Relaxed structures from a DFT study of Al on Zr's site next to interstitial H in HfZrO4 (Pc); polar orthorhombic phase, Hf and Zr in alternate (001) planes

They can include metastable forms, forms that only their symmetry keeps from distorting, and reference structures, such as a clean host or a free molecule. Many lattices were held, and may come from another functional. Learned potentials proposed many of the starting structures, and made any amorphous part.

A supercell with the defect (1 Al, 1 H, 16 Hf, 64 O and 15 Zr atoms, charge -2), relaxed in r2SCAN:
97
Lattice="10.5309 0 -0.0159 -0.0154 5.0511 10.1562 5.2654 -10.1022 -0.008" pbc="T T T"
Hf 5.448 -8.945 0.039
Hf 10.695 -8.928 0.002
Hf 8.09 -6.172 0.019
Hf 13.363 -6.215 -0.021
Hf 5.506 -3.855 0.068
Hf 2.734 -1.285 0.104
Hf 8.112 -1.226 0.052
O 9.541 -4.998 1.082
O 4.136 -4.907 1.242
O 1.569 0.011 1.209
O 12.031 -5.141 1.258
O 11.537 -2.492 1.298
O 6.768 -0.19 1.295
O 9.414 0.024 1.291
O 4.143 0.139 1.282
O 6.873 -5.1 1.35
O 5.958 -7.863 1.798
O 11.24 -7.912 1.795
O 8.623 -7.242 1.765
O 13.869 -7.248 1.771
O 6.027 -2.881 1.882
O 8.622 -2.425 1.881
O 3.405 -2.201 1.894
Zr 5.142 -6.189 2.546
Zr 10.368 -6.188 2.497
Zr 2.509 1.21 2.543
Zr 12.889 -3.809 2.599
Zr 10.315 -1.445 2.628
Zr 5.162 -1.191 2.563
Zr 7.767 1.196 2.556
Al 7.549 -3.79 2.71
H 10.823 -3.503 3.037
O 8.97 -4.824 3.668
O 11.798 -5.37 3.849
O 6.454 -5.173 3.823
O 3.835 -4.822 3.809
O 1.226 -0.235 3.776
O 6.472 -0.159 3.848
O 3.861 0.221 3.833
O 9.102 0.151 3.802
O 7.136 -7.889 4.337
O 9.777 -7.206 4.333
O 15.045 -7.247 4.314
O 7.163 -2.841 4.325
O 4.553 -2.151 4.411
O 7.181 2.163 4.393
O 12.482 -2.879 4.452
O 9.793 -2.114 4.551
Hf 8.04 -6.169 5.016
Hf 10.675 -3.905 4.988
Hf 10.683 1.139 5.009
Hf 13.335 -6.213 5.061
Hf 5.416 -3.855 5.088
Hf 8.01 -1.162 5.101
Hf 2.815 -1.148 5.082
Hf 5.414 1.22 5.08
O 6.67 -5.232 6.342
O 11.921 -5.244 6.339
O 9.29 -4.853 6.281
O 14.565 -4.86 6.331
O 11.92 -0.195 6.284
O 4.05 0.178 6.33
O 9.289 0.206 6.309
O 6.652 -0.17 6.373
O 0.651 2.162 6.824
O 3.323 2.877 6.823
O 5.921 -2.878 6.887
O 11.182 -2.908 6.882
O 3.29 -2.152 6.922
O 8.513 -2.151 6.917
O 5.914 2.181 6.901
O 8.556 2.889 6.867
Zr 2.473 1.18 7.541
Zr 10.32 -6.22 7.627
Zr 15.623 -6.249 7.591
Zr 12.962 -3.869 7.62
Zr 10.328 -1.213 7.571
Zr 7.724 1.203 7.611
Zr 7.708 -3.867 7.664
Zr 5.089 -1.18 7.651
O 9.091 0.175 8.828
O 6.409 -5.241 8.903
O 11.705 -5.238 8.912
O 9.038 -4.926 8.903
O 14.328 -4.886 8.914
O 6.464 -0.18 8.948
O 11.741 -0.223 8.852
O 3.831 0.185 8.878
O 1.929 2.203 9.223
O 9.755 2.808 9.348
O 12.425 -2.856 9.442
O 7.135 -2.825 9.424
O 4.518 -2.205 9.44
O 9.773 -2.244 9.374
O 7.165 2.214 9.417
O 4.533 2.843 9.498
Hf 10.739 1.171 10.05

A supercell with the defect (1 Al, 1 H, 16 Hf, 64 O and 15 Zr atoms, charge -2), relaxed in HSE06:
97
Lattice="10.5309 0 -0.0159 -0.0154 5.0511 10.1562 5.2654 -10.1022 -0.008" pbc="T T T"
Hf 5.452 -8.941 0.047
Hf 10.696 -8.917 0.014
Hf 8.091 -6.173 0.027
Hf 13.367 -6.221 -0.012
Hf 5.514 -3.845 0.08
Hf 2.745 -1.289 0.111
Hf 8.121 -1.232 0.07
O 9.563 -5.024 1.075
O 4.17 -4.938 1.231
O 1.61 0.043 1.186
O 12.052 -5.125 1.266
O 11.538 -2.479 1.314
O 6.791 -0.175 1.304
O 9.445 0.003 1.293
O 4.17 0.124 1.289
O 6.895 -5.084 1.353
O 11.253 -7.895 1.787
O 5.973 -7.844 1.784
O 8.638 -7.257 1.753
O 13.882 -7.271 1.758
O 6.035 -2.86 1.865
O 8.634 -2.433 1.874
O 3.419 -2.224 1.873
Zr 10.368 -6.192 2.508
Zr 5.139 -6.198 2.557
Zr 12.882 -3.798 2.611
Zr 10.305 -1.455 2.648
Zr 5.16 -1.193 2.575
Zr 2.509 1.219 2.552
Zr 7.763 1.201 2.573
Al 7.55 -3.789 2.707
H 10.811 -3.517 3.033
O 8.963 -4.838 3.67
O 6.435 -5.172 3.829
O 3.816 -4.834 3.805
O 1.206 -0.218 3.77
O 9.081 0.135 3.805
O 3.844 0.211 3.836
O 11.787 -5.362 3.859
O 6.454 -0.15 3.855
O 7.123 -7.877 4.321
O 15.027 -7.263 4.298
O 9.764 -7.219 4.318
O 7.151 -2.833 4.312
O 12.463 -2.855 4.43
O 4.538 -2.163 4.394
O 7.167 2.172 4.38
O 9.776 -2.126 4.545
Hf 8.036 -6.171 5.024
Hf 10.674 -3.901 4.999
Hf 10.679 1.143 5.018
Hf 13.329 -6.215 5.069
Hf 5.413 -3.852 5.095
Hf 8.003 -1.17 5.115
Hf 2.813 -1.149 5.094
Hf 5.409 1.226 5.091
O 6.679 -5.219 6.346
O 11.934 -5.228 6.349
O 9.302 -4.867 6.285
O 14.575 -4.873 6.333
O 11.931 -0.179 6.288
O 4.057 0.17 6.337
O 9.298 0.193 6.314
O 6.66 -0.157 6.383
O 0.658 2.177 6.814
O 3.329 2.862 6.813
O 5.931 -2.857 6.868
O 11.191 -2.89 6.87
O 3.299 -2.168 6.907
O 8.521 -2.163 6.911
O 5.924 2.199 6.89
O 8.564 2.873 6.856
Zr 15.616 -6.253 7.596
Zr 10.315 -6.22 7.637
Zr 12.957 -3.865 7.635
Zr 10.323 -1.216 7.581
Zr 2.47 1.184 7.553
Zr 7.719 1.208 7.62
Zr 7.7 -3.862 7.674
Zr 5.085 -1.182 7.661
O 9.072 0.164 8.828
O 6.382 -5.22 8.891
O 11.676 -5.214 8.911
O 9.015 -4.94 8.9
O 14.303 -4.904 8.915
O 11.721 -0.206 8.854
O 3.806 0.164 8.871
O 6.448 -0.165 8.953
O 1.92 2.216 9.222
O 9.754 2.798 9.341
O 7.125 -2.81 9.404
O 12.415 -2.842 9.428
O 9.765 -2.256 9.361
O 4.508 -2.22 9.421
O 7.163 2.23 9.406
O 4.529 2.829 9.475
Hf 10.743 1.179 10.065

A supercell with the defect (1 Al, 1 H, 16 Hf, 64 O and 15 Zr atoms, charge -2), relaxed in PBEsol:
97
Lattice="10.5309 0 -0.0159 -0.0154 5.0511 10.1562 5.2654 -10.1022 -0.008" pbc="T T T"
Hf 5.447 -8.943 0.038
Hf 10.695 -8.928 0.002
Hf 8.089 -6.173 0.018
Hf 8.11 -1.222 0.048
Hf 5.502 -3.857 0.062
Hf 2.734 -1.289 0.108
O 9.527 -4.989 1.093
O 4.127 -4.905 1.246
O 1.559 0.006 1.22
O 12.02 -5.147 1.263
O 11.546 -2.492 1.301
O 6.763 -0.186 1.299
O 9.408 0.03 1.298
O 4.136 0.142 1.29
O 6.857 -5.109 1.353
O 5.963 -7.86 1.799
O 11.243 -7.908 1.793
O 13.874 -7.251 1.768
O 8.627 -7.24 1.767
O 6.029 -2.872 1.869
O 8.632 -2.415 1.876
O 3.408 -2.204 1.894
Zr 5.138 -6.185 2.543
Zr 10.369 -6.183 2.497
Zr 2.507 1.211 2.542
Zr 12.878 -3.809 2.598
Zr 10.316 -1.436 2.623
Zr 5.158 -1.188 2.56
Zr 7.764 1.195 2.553
Al 7.555 -3.789 2.704
H 10.819 -3.523 3.015
O 8.979 -4.825 3.679
O 6.455 -5.182 3.831
O 3.837 -4.82 3.813
O 1.227 -0.231 3.782
O 6.473 -0.16 3.848
O 3.862 0.225 3.835
O 9.104 0.154 3.806
O 11.802 -5.373 3.854
O 7.142 -7.895 4.338
O 9.781 -7.201 4.332
O 15.05 -7.244 4.31
O 7.16 -2.841 4.326
O 12.474 -2.875 4.439
O 4.553 -2.148 4.405
O 7.186 2.16 4.387
O 9.792 -2.119 4.532
Hf 8.042 -6.173 5.021
Hf 10.676 -3.91 4.987
Hf 10.685 1.14 5.01
Hf 13.343 -6.214 5.061
Hf 5.416 -3.856 5.088
Hf 8.013 -1.161 5.099
Hf 2.815 -1.146 5.078
Hf 5.418 1.222 5.078
O 11.921 -5.243 6.346
O 9.29 -4.855 6.293
O 14.565 -4.861 6.339
O 11.919 -0.196 6.293
O 4.05 0.178 6.336
O 9.291 0.203 6.318
O 6.671 -5.232 6.353
O 6.652 -0.17 6.378
O 0.656 2.165 6.826
O 3.327 2.872 6.825
O 5.924 -2.876 6.889
O 11.186 -2.903 6.875
O 3.294 -2.158 6.916
O 8.519 -2.156 6.914
O 5.921 2.184 6.9
O 8.563 2.884 6.868
Zr 2.47 1.176 7.541
Zr 10.317 -6.219 7.627
Zr 15.623 -6.247 7.592
Zr 12.958 -3.87 7.617
Zr 5.087 -1.18 7.647
Zr 10.325 -1.212 7.572
Zr 7.722 1.201 7.61
Zr 7.707 -3.871 7.665
O 9.092 0.177 8.832
O 6.41 -5.242 8.908
O 11.707 -5.241 8.915
O 9.039 -4.924 8.908
O 14.328 -4.883 8.916
O 6.465 -0.183 8.946
O 11.741 -0.225 8.854
O 3.831 0.185 8.879
O 1.93 2.196 9.226
O 9.76 2.815 9.35
O 12.424 -2.859 9.435
O 7.137 -2.83 9.424
O 4.519 -2.2 9.436
O 9.774 -2.239 9.373
O 7.169 2.208 9.413
O 4.533 2.846 9.491
Hf 13.347 -1.164 10.134
Hf 10.737 1.169 10.05

A supercell with the defect (1 Al, 1 H, 16 Hf, 64 O and 15 Zr atoms, charge -2), relaxed in RPBE:
97
Lattice="10.5309 0 -0.0159 -0.0154 5.0511 10.1562 5.2654 -10.1022 -0.008" pbc="T T T"
Hf 5.445 -8.945 0.031
Hf 10.694 -8.934 -0.009
Hf 8.087 -6.173 0.01
Hf 8.107 -1.222 0.037
Hf 5.496 -3.861 0.054
Hf 2.729 -1.284 0.1
O 9.499 -4.958 1.103
O 4.096 -4.874 1.249
O 1.527 -0.019 1.235
O 12 -5.161 1.253
O 6.835 -5.127 1.345
O 11.541 -2.505 1.295
O 6.745 -0.203 1.288
O 9.385 0.046 1.292
O 4.114 0.154 1.278
O 5.946 -7.876 1.823
O 11.228 -7.925 1.812
O 8.611 -7.228 1.785
O 13.86 -7.231 1.79
O 6.023 -2.891 1.895
O 8.625 -2.412 1.892
O 3.394 -2.187 1.924
Zr 5.138 -6.176 2.529
Zr 10.364 -6.183 2.483
Zr 5.16 -1.188 2.549
Zr 2.505 1.204 2.533
Zr 7.767 1.19 2.536
Zr 12.882 -3.817 2.586
Zr 10.326 -1.434 2.61
Al 7.564 -3.795 2.705
H 10.831 -3.495 3.029
O 8.987 -4.811 3.668
O 11.808 -5.382 3.831
O 6.47 -5.19 3.815
O 3.851 -4.808 3.803
O 1.244 -0.253 3.776
O 6.488 -0.173 3.833
O 3.876 0.235 3.822
O 9.12 0.168 3.79
O 9.801 -7.182 4.348
O 15.074 -7.223 4.328
O 7.185 -2.862 4.346
O 7.165 -7.918 4.357
O 4.578 -2.129 4.43
O 7.206 2.143 4.403
O 12.504 -2.909 4.469
O 9.821 -2.094 4.554
Hf 8.043 -6.173 5.012
Hf 10.674 -3.911 4.976
Hf 10.686 1.139 5.001
Hf 13.344 -6.215 5.052
Hf 5.419 -3.858 5.079
Hf 8.016 -1.159 5.088
Hf 2.815 -1.15 5.069
Hf 5.419 1.219 5.067
O 11.904 -5.26 6.332
O 6.658 -5.247 6.344
O 9.274 -4.839 6.285
O 14.551 -4.847 6.332
O 11.906 -0.212 6.286
O 4.039 0.189 6.325
O 9.276 0.219 6.309
O 6.639 -0.185 6.365
O 0.644 2.152 6.842
O 3.317 2.887 6.842
O 5.911 -2.895 6.915
O 11.172 -2.924 6.905
O 3.279 -2.141 6.945
O 8.506 -2.143 6.931
O 5.906 2.168 6.919
O 8.549 2.9 6.884
Zr 2.47 1.176 7.531
Zr 10.321 -6.215 7.617
Zr 15.622 -6.245 7.583
Zr 12.962 -3.875 7.607
Zr 5.086 -1.177 7.637
Zr 10.329 -1.212 7.56
Zr 7.719 1.198 7.599
Zr 7.71 -3.873 7.652
O 11.754 -0.244 8.842
O 9.103 0.187 8.822
O 6.43 -5.263 8.906
O 11.728 -5.261 8.903
O 9.057 -4.907 8.897
O 14.347 -4.866 8.906
O 6.475 -0.197 8.932
O 3.848 0.205 8.873
O 1.947 2.177 9.233
O 7.155 -2.85 9.444
O 9.792 -2.22 9.393
O 7.179 2.19 9.426
O 9.768 2.827 9.355
O 12.444 -2.881 9.458
O 4.539 -2.179 9.46
O 4.546 2.868 9.517
Hf 10.731 1.161 10.038
Hf 13.345 -1.162 10.125
